Relaxed point defects in PbLa2S4 (I-42d)

Each is one defect in a periodic cell, named by the atoms that it adds and removes. Nearby atoms may have rearranged, and its site needn't be the most stable one. Unless it was free, the lattice is the bulk crystal's, which may come from another functional.

Na in place of one Pb atom (La16NaPb7S32, charge -1), loosely relaxed in r2SCAN:
56
Lattice="0 8.8313 -8.7849 8.8313 0 -8.7849 -8.8313 0 -8.7849" pbc="T T T"
S -0.657 7.282 -23.635
La -1.203 6.623 -20.883
S 1.555 8.184 -20.283
Pb -4.431 8.827 -19.78
S -3.762 5.956 -19.263
La 2.211 5.587 -18.665
S 0.647 2.869 -18.08
S -0.652 5.977 -18.09
Na 8.82 8.826 -17.565
S -5.978 8.178 -17.052
S 2.875 8.165 -17.059
La 3.172 2.18 -16.501
La -3.246 6.649 -16.492
La 5.663 6.661 -16.5
S -2.864 3.784 -15.891
S -5.962 5.05 -15.891
S 2.876 5.055 -15.885
Pb 0.007 4.399 -15.4
S 0.666 1.55 -14.851
S -0.666 7.288 -14.854
La -2.16 1.202 -14.303
La -6.663 7.63 -14.3
La 2.19 7.624 -14.282
S 3.782 1.549 -13.717
S -5.033 1.551 -13.704
S -3.789 7.282 -13.704
S 5.056 7.281 -13.711
Pb -4.416 4.42 -13.171
Pb 4.417 4.418 -13.193
S -7.284 5.054 -12.651
S -1.542 3.778 -12.649
S 7.294 3.765 -12.645
S 1.545 5.072 -12.646
La -7.635 2.199 -12.061
La 1.21 2.215 -12.098
La -1.191 6.638 -12.065
S -1.542 0.655 -11.498
S 1.56 8.189 -11.521
Pb 4.427 0.012 -10.993
S -5.057 2.869 -10.468
S 3.771 2.87 -10.476
S -3.766 5.958 -10.467
La -2.207 3.247 -9.875
La 6.626 3.173 -9.872
La 2.209 5.66 -9.869
S 0.656 2.865 -9.307
S -0.646 5.971 -9.3
Pb -0.001 0.005 -8.79
S -2.868 0.668 -8.271
S 5.98 0.665 -8.269
La 3.242 2.186 -7.705
S -2.869 3.784 -7.097
Pb -0.002 4.433 -6.611
S 0.669 1.547 -6.065
La -2.184 1.213 -5.497
S -1.548 0.648 -2.738

Na in place of one Pb atom (La16NaPb7S32, charge +1), loosely relaxed in r2SCAN:
56
Lattice="0 8.8313 -8.7849 8.8313 0 -8.7849 -8.8313 0 -8.7849" pbc="T T T"
S -0.674 7.278 -23.618
La -1.267 6.518 -20.909
S 1.614 8.297 -20.264
Pb 4.3 8.824 -19.738
S -3.782 5.944 -19.228
La 2.218 5.587 -18.634
La -2.184 3.262 -18.547
S 0.686 2.903 -18.076
S -0.668 5.976 -18.095
Na 0.005 0.001 -17.378
S -6.034 8.143 -17.107
S 2.913 8.171 -17.091
La 3.165 2.161 -16.505
La -3.25 6.654 -16.474
La 5.668 6.67 -16.511
S 2.873 5.061 -15.862
S -2.88 3.805 -15.822
S -5.947 5.031 -15.822
Pb 0.034 4.389 -15.481
S -0.691 7.287 -14.881
S 0.678 1.554 -14.829
La -2.157 1.158 -14.317
La -6.669 7.68 -14.319
La 2.162 7.676 -14.346
S -5.036 1.517 -13.689
S 3.81 1.557 -13.713
S -3.789 7.318 -13.687
S 5.027 7.276 -13.716
Pb -4.413 4.418 -13.233
Pb 4.418 4.418 -13.21
S 7.233 3.582 -12.569
S -1.506 3.66 -12.65
S -7.322 5.177 -12.65
S 1.603 5.255 -12.568
La 1.27 2.32 -12.125
La -7.534 2.402 -12.146
La -1.294 6.432 -12.146
S 0.905 8.298 -11.574
S -1.609 0.54 -11.48
Pb -4.295 0.012 -10.953
S -5.036 2.873 -10.474
S -3.791 5.96 -10.475
S 3.787 2.888 -10.446
La -2.213 3.252 -9.851
La 2.188 5.575 -9.763
S 0.673 2.859 -9.31
S -0.681 5.934 -9.293
Pb 0.004 0.004 -8.872
S -2.908 0.666 -8.31
S 6.04 0.691 -8.32
La 3.256 2.183 -7.692
S -2.871 3.773 -7.077
Pb -0.03 4.444 -6.698
S 0.697 1.546 -6.096
La -2.157 1.158 -5.563
S -0.901 0.536 -2.79

Na in place of one Pb atom (La16NaPb7S32, atomic moments summing to 0.6 μB), relaxed in r2SCAN:
56
Lattice="0 8.8313 -8.7849 8.8313 0 -8.7849 -8.8313 0 -8.7849" pbc="T T T"
S -0.666 7.28 -23.618
La -1.248 6.563 -20.892
S 1.608 8.25 -20.266
Pb 4.361 8.82 -19.785
S -3.78 5.959 -19.247
La 2.212 5.599 -18.649
S 0.674 2.897 -18.068
S -0.664 5.978 -18.096
Na 0.004 0.005 -17.497
S -6.001 8.16 -17.082
S 2.892 8.166 -17.067
La 3.176 2.167 -16.498
La -3.246 6.653 -16.486
La 5.661 6.67 -16.498
S -2.871 3.791 -15.868
S -5.956 5.044 -15.868
S 2.88 5.06 -15.873
Pb 0.025 4.391 -15.47
S -0.676 7.285 -14.87
S 0.673 1.552 -14.832
La -2.159 1.178 -14.314
La -6.665 7.657 -14.313
La 2.167 7.664 -14.299
S -5.044 1.534 -13.689
S 3.802 1.555 -13.708
S -3.782 7.302 -13.688
S 5.035 7.281 -13.707
Pb -4.414 4.417 -13.197
Pb 4.418 4.418 -13.214
S -1.527 3.707 -12.648
S 7.265 3.689 -12.615
S -7.299 5.128 -12.649
S 1.572 5.146 -12.614
La -7.612 2.311 -12.104
La 1.253 2.272 -12.107
La -1.216 6.524 -12.103
S -1.604 0.585 -11.483
S 1.25 8.246 -11.521
Pb -4.359 0.015 -10.998
S -5.042 2.864 -10.471
S 3.785 2.876 -10.463
S -3.786 5.972 -10.469
La -2.208 3.237 -9.864
La 6.646 3.191 -9.827
La 2.19 5.646 -9.825
S 0.668 2.857 -9.31
S -0.668 5.939 -9.284
Pb 0.004 0.003 -8.807
S -2.887 0.668 -8.283
S 6.007 0.676 -8.299
La 3.249 2.182 -7.701
S -2.875 3.776 -7.087
Pb -0.022 4.444 -6.683
S 0.68 1.547 -6.083
La -2.164 1.169 -5.515
S -1.243 0.59 -2.737

Na in place of one Pb atom (La16NaPb7S32, charge +1), relaxed in HSE06:
56
Lattice="0 8.8313 -8.7849 8.8313 0 -8.7849 -8.8313 0 -8.7849" pbc="T T T"
S -0.675 7.283 -23.605
La -1.278 6.519 -20.899
S 1.608 8.296 -20.263
Pb 4.277 8.819 -19.748
S -3.783 5.943 -19.223
La 2.221 5.593 -18.635
La -2.181 3.264 -18.538
S 0.689 2.922 -18.075
S -0.668 5.977 -18.093
Na 0.003 0.002 -17.391
S -6.015 8.136 -17.092
S 2.912 8.165 -17.091
La 3.161 2.161 -16.506
La -3.241 6.655 -16.471
La 5.674 6.673 -16.509
S 2.875 5.059 -15.871
S -2.882 3.805 -15.82
S -5.946 5.031 -15.82
Pb 0.04 4.394 -15.487
S -0.69 7.297 -14.873
S 0.68 1.551 -14.817
La 2.163 7.673 -14.362
La -2.162 1.161 -14.309
La -6.664 7.676 -14.31
S -5.046 1.516 -13.689
S 3.808 1.554 -13.716
S -3.78 7.319 -13.687
S 5.029 7.28 -13.717
Pb -4.413 4.418 -13.237
Pb 4.419 4.418 -13.221
S 7.233 3.587 -12.565
S -1.498 3.66 -12.644
S -7.329 5.176 -12.645
S 1.605 5.248 -12.565
La 1.281 2.318 -12.114
La -7.546 2.405 -12.146
La -1.281 6.43 -12.145
S 0.905 8.317 -11.61
S -1.604 0.541 -11.479
Pb -4.272 0.017 -10.963
S -5.042 2.877 -10.474
S -3.784 5.956 -10.473
S 3.788 2.889 -10.441
La -2.216 3.246 -9.849
La 2.186 5.57 -9.752
S 0.673 2.856 -9.307
S -0.684 5.914 -9.292
Pb 0.003 0.002 -8.873
S -2.908 0.672 -8.309
S 6.02 0.699 -8.306
La 3.246 2.182 -7.687
S -2.872 3.775 -7.085
Pb -0.036 4.441 -6.702
S 0.696 1.536 -6.088
La -2.158 1.161 -5.579
S -0.898 0.519 -2.827

Na in place of one Pb atom (La16NaPb7S32, atomic moments summing to 0.6 μB), relaxed in HSE06:
56
Lattice="0 8.8313 -8.7849 8.8313 0 -8.7849 -8.8313 0 -8.7849" pbc="T T T"
S -0.67 7.282 -23.605
La -1.256 6.56 -20.881
S 1.609 8.252 -20.268
Pb 4.353 8.818 -19.79
S -3.782 5.956 -19.241
La 2.216 5.604 -18.645
S 0.682 2.913 -18.067
S -0.662 5.977 -18.093
Na 0.003 0.003 -17.504
S -5.985 8.156 -17.066
S 2.894 8.168 -17.068
La 3.175 2.166 -16.497
La -3.24 6.647 -16.485
La 5.661 6.669 -16.498
S -2.873 3.787 -15.868
S -5.953 5.049 -15.869
S 2.877 5.059 -15.877
Pb 0.026 4.395 -15.471
S -0.678 7.294 -14.87
S 0.675 1.551 -14.818
La -2.164 1.18 -14.307
La -6.663 7.656 -14.307
La 2.167 7.663 -14.308
S -5.047 1.533 -13.695
S 3.802 1.554 -13.712
S -3.779 7.305 -13.694
S 5.035 7.282 -13.711
Pb -4.414 4.418 -13.203
Pb 4.418 4.418 -13.218
S -1.522 3.704 -12.642
S 7.271 3.684 -12.612
S -7.304 5.131 -12.643
S 1.567 5.151 -12.612
La -7.606 2.313 -12.106
La 1.26 2.276 -12.097
La -1.222 6.522 -12.106
S 1.229 8.258 -11.551
S -1.604 0.584 -11.484
Pb -4.35 0.018 -11.004
S -5.046 2.871 -10.469
S 3.786 2.878 -10.458
S -3.78 5.964 -10.468
La -2.211 3.232 -9.859
La 6.652 3.185 -9.821
La 2.184 5.651 -9.821
S 0.667 2.856 -9.307
S -0.678 5.921 -9.284
Pb 0.003 0.002 -8.814
S -2.889 0.667 -8.284
S 5.99 0.68 -8.282
La 3.244 2.188 -7.7
S -2.873 3.776 -7.091
Pb -0.023 4.441 -6.685
S 0.683 1.539 -6.084
La -2.162 1.171 -5.524
S -1.223 0.578 -2.768

Na in place of one Pb atom (La16NaPb7S32, charge -1), relaxed in HSE06:
56
Lattice="0 8.8313 -8.7849 8.8313 0 -8.7849 -8.8313 0 -8.7849" pbc="T T T"
S -0.66 7.281 -23.616
La -1.212 6.618 -20.867
S 1.549 8.184 -20.293
S -3.771 5.956 -19.251
La 2.213 5.603 -18.659
S 0.661 2.883 -18.077
S -0.651 5.978 -18.088
S -5.957 8.162 -17.054
S 2.877 8.172 -17.056
La 3.172 2.169 -16.496
La -3.232 6.647 -16.485
La 5.662 6.664 -16.498
S -2.867 3.78 -15.895
S -5.957 5.055 -15.896
S 2.873 5.051 -15.889
Pb 0.005 4.407 -15.409
S -0.663 7.299 -14.852
S 0.665 1.555 -14.829
La -2.169 1.204 -14.302
La -6.657 7.633 -14.304
La 2.193 7.618 -14.286
S -5.04 1.549 -13.707
S 3.776 1.55 -13.711
S -3.786 7.284 -13.707
S 5.06 7.283 -13.711
Pb -4.414 4.419 -13.182
Pb 4.418 4.419 -13.199
S -1.534 3.774 -12.648
S 7.297 3.763 -12.644
S -7.291 5.062 -12.648
S 1.542 5.073 -12.644
La -7.641 2.195 -12.06
La 1.213 2.219 -12.083
La -1.189 6.64 -12.061
S -1.54 0.652 -11.508
S 1.568 8.184 -11.538
Pb -4.427 0 -11.008
Pb 4.425 0.005 -11.006
S -5.067 2.879 -10.466
S 3.774 2.871 -10.467
S -3.761 5.95 -10.464
La -2.209 3.234 -9.876
La 6.64 3.172 -9.87
La 2.195 5.664 -9.869
S 0.657 2.862 -9.301
S -0.656 5.958 -9.295
Pb 0 0.002 -8.804
Na -0.003 8.829 -8.787
S -2.867 0.664 -8.27
S 5.967 0.672 -8.269
La 3.238 2.189 -7.698
S -2.866 3.785 -7.104
Pb -0.001 4.429 -6.619
S 0.67 1.537 -6.066
La -2.188 1.216 -5.499
S -1.558 0.651 -2.751
